Relaxed structures: MgI2 on MoS2

In the stack, the two sheets are strained by up to about 3% to share a cell.

The stack (I8Mg4Mo7S14), relaxed in r2SCAN+rVV10:
33
Lattice="8.3553 0 0 -4.1776 7.2359 0 0 0 24.1678" pbc="T T F"
S 3.582 0.691 6.994
S 0.597 1.722 6.995
S 5.966 2.757 6.994
S 2.984 3.789 6.995
S 0 4.824 6.99
S -2.985 5.859 6.993
S 2.388 6.892 6.994
Mo 0 0.001 8.557
Mo 5.372 1.034 8.557
Mo 2.387 2.067 8.558
Mo -0.598 3.101 8.554
Mo 4.774 4.136 8.557
Mo 1.79 5.168 8.555
Mo -1.193 6.203 8.552
S 3.583 0.688 10.117
S 0.595 1.724 10.12
S 5.967 2.759 10.118
S 2.982 3.79 10.121
S -0.002 4.823 10.11
S -2.982 5.86 10.116
S 2.387 6.89 10.119
I 2.397 1.377 13.819
I 6.577 1.376 13.818
I 0.313 4.996 13.828
I 4.485 4.991 13.82
Mg 0.312 0.168 15.496
Mg 4.49 0.168 15.497
Mg -1.777 3.786 15.497
Mg 2.401 3.786 15.498
I 0.309 2.582 17.163
I 4.487 2.582 17.163
I -1.78 6.2 17.163
I 2.399 6.2 17.163
